Relaxed structures: Fm-3m LaS(100) on P63/mmc Co(0001)

4 cells of LaS(100) on 14 of Co(0001), with [011] along [1-100]; the film is strained by +4.1% and +3.0% in the plane and −1.2% along its normal. The learned potential PET-MAD placed the film on the substrate, for up to three pairs of terminations. DFT then relaxed up to 6 Å on each side of the interface, with the rest of the substrate held and the rest of the film rigid, and the same atoms of each slab alone.

The interface (84 Co, 16 La and 16 S atoms), relaxed in r2SCAN+rVV10:
116
Lattice="0 4.2717 0 -17.2638 0 0 0 0 34.56" pbc="T T F"
Co -14.797 1.424 6.624
Co -12.331 1.424 6.624
Co -9.865 1.424 6.624
Co -7.399 1.424 6.624
Co -4.933 1.424 6.624
Co -2.466 1.424 6.624
Co 0 1.424 6.624
Co -16.031 3.56 6.624
Co -13.564 3.56 6.624
Co -11.098 3.56 6.624
Co -8.632 3.56 6.624
Co -6.166 3.56 6.624
Co -3.699 3.56 6.624
Co -1.233 3.56 6.624
Co -16.031 0.712 8.626
Co -13.564 0.712 8.626
Co -11.098 0.712 8.626
Co -8.632 0.712 8.626
Co -6.166 0.712 8.626
Co -3.699 0.712 8.626
Co -1.233 0.712 8.626
Co -14.797 2.848 8.626
Co -12.331 2.848 8.626
Co -9.865 2.848 8.626
Co -7.399 2.848 8.626
Co -4.933 2.848 8.626
Co -2.466 2.848 8.626
Co 0 2.848 8.626
Co -14.797 1.424 10.627
Co -12.331 1.424 10.627
Co -9.865 1.424 10.627
Co -7.399 1.424 10.627
Co -4.933 1.424 10.627
Co -2.466 1.424 10.627
Co 0 1.424 10.627
Co -16.031 3.56 10.627
Co -13.564 3.56 10.627
Co -11.098 3.56 10.627
Co -8.632 3.56 10.627
Co -6.166 3.56 10.627
Co -3.699 3.56 10.627
Co -1.233 3.56 10.627
Co -16.034 0.707 12.593
Co -13.561 0.707 12.593
Co -11.1 0.704 12.61
Co -8.63 0.713 12.583
Co -6.166 0.705 12.613
Co -3.701 0.713 12.583
Co -1.231 0.704 12.609
Co -12.329 2.843 12.562
Co -0.002 2.843 12.562
Co -14.797 2.854 12.606
Co -9.863 2.855 12.598
Co -7.396 2.851 12.581
Co -4.935 2.851 12.58
Co -2.468 2.855 12.598
Co -14.797 1.398 14.593
Co -9.861 1.414 14.608
Co -7.407 1.44 14.63
Co -4.924 1.441 14.63
Co -2.47 1.413 14.607
Co -17.258 1.466 14.631
Co -12.337 1.466 14.632
Co -16.061 3.542 14.645
Co -13.533 3.543 14.645
Co -11.122 3.526 14.662
Co -8.618 3.548 14.654
Co -6.165 3.514 14.678
Co -3.714 3.548 14.654
Co -1.208 3.527 14.66
Co -16.058 0.714 16.508
Co -13.537 0.714 16.509
Co -11.116 0.715 16.491
Co -8.628 0.719 16.507
Co -6.165 0.719 16.485
Co -3.703 0.719 16.506
Co -1.215 0.715 16.49
Co -14.798 2.849 16.497
Co -9.877 2.852 16.568
Co -2.452 2.852 16.563
Co -7.43 2.85 16.733
Co -4.899 2.849 16.74
Co -17.233 2.83 16.929
Co -12.364 2.831 16.924
La -14.81 0.707 19.077
La -10.58 0.723 19.101
La -6.174 0.732 19.077
La -1.772 0.722 19.102
S -8.352 2.862 19.209
S -4 2.862 19.214
S -16.958 2.855 19.33
S -12.659 2.855 19.328
S -14.807 0.719 22.077
S -10.489 0.721 22.075
S -6.175 0.722 22.064
S -1.861 0.721 22.076
La -8.329 2.858 22.13
La -4.022 2.858 22.131
La -16.965 2.854 22.157
La -12.649 2.854 22.156
La -14.806 0.723 25.034
La -10.49 0.723 25.034
La -6.174 0.723 25.034
La -1.858 0.723 25.034
S -16.967 2.857 25.024
S -12.651 2.857 25.024
S -8.335 2.857 25.024
S -4.019 2.857 25.024
La -16.968 2.858 27.786
La -12.652 2.858 27.786
La -8.336 2.858 27.786
La -4.021 2.858 27.786
S -14.809 0.721 28.022
S -10.493 0.721 28.022
S -6.177 0.721 28.022
S -1.861 0.721 28.022

The strained slab of Fm-3m LaS(100) alone (16 La and 16 S atoms), relaxed in r2SCAN+rVV10:
32
Lattice="0 4.2717 0 -17.2638 0 0 0 0 22.4" pbc="T T F"
S -16.959 2.85 6.738
S -12.643 2.85 6.738
S -8.327 2.85 6.738
S -4.011 2.85 6.738
La -14.801 0.714 6.976
La -10.485 0.714 6.976
La -6.169 0.714 6.976
La -1.853 0.714 6.976
La -16.958 2.849 9.733
La -12.642 2.849 9.733
La -8.326 2.849 9.733
La -4.01 2.849 9.733
S -14.8 0.713 9.755
S -10.484 0.713 9.755
S -6.168 0.713 9.755
S -1.852 0.713 9.755
S -16.959 2.848 12.64
S -12.643 2.848 12.64
S -8.327 2.848 12.64
S -4.011 2.848 12.64
La -14.798 0.713 12.65
La -10.482 0.713 12.65
La -6.166 0.713 12.65
La -1.85 0.713 12.65
La -16.96 2.849 15.402
La -12.644 2.849 15.402
La -8.328 2.849 15.402
La -4.012 2.849 15.402
S -14.801 0.712 15.638
S -10.485 0.712 15.638
S -6.169 0.712 15.638
S -1.853 0.712 15.638
